Relaxed surfaces of Nb4S (P4/nmm)

Miller indices refer to the conventional cell with roughly a = 3.3 Å, c = 16.0 Å. A slab's termination, or an adsorbate's site, needn't be the most stable one. Unless it was free, the lattice is the bulk crystal's, which may come from another functional.

A (001) slab (8 Nb and 2 S atoms), relaxed in r2SCAN+D4:
10
Lattice="3.3085 0 0 0 3.3085 0 0 0 28.3453" pbc="T T F"
S 0.827 0.827 7.379
Nb 2.481 2.481 8.379
Nb 0.827 0.827 10.076
Nb 2.481 2.481 11.689
Nb 0.827 0.827 13.357
Nb 2.481 2.481 14.988
Nb 0.827 0.827 16.656
Nb 2.481 2.481 18.27
Nb 0.827 0.827 19.966
S 2.481 2.481 20.966
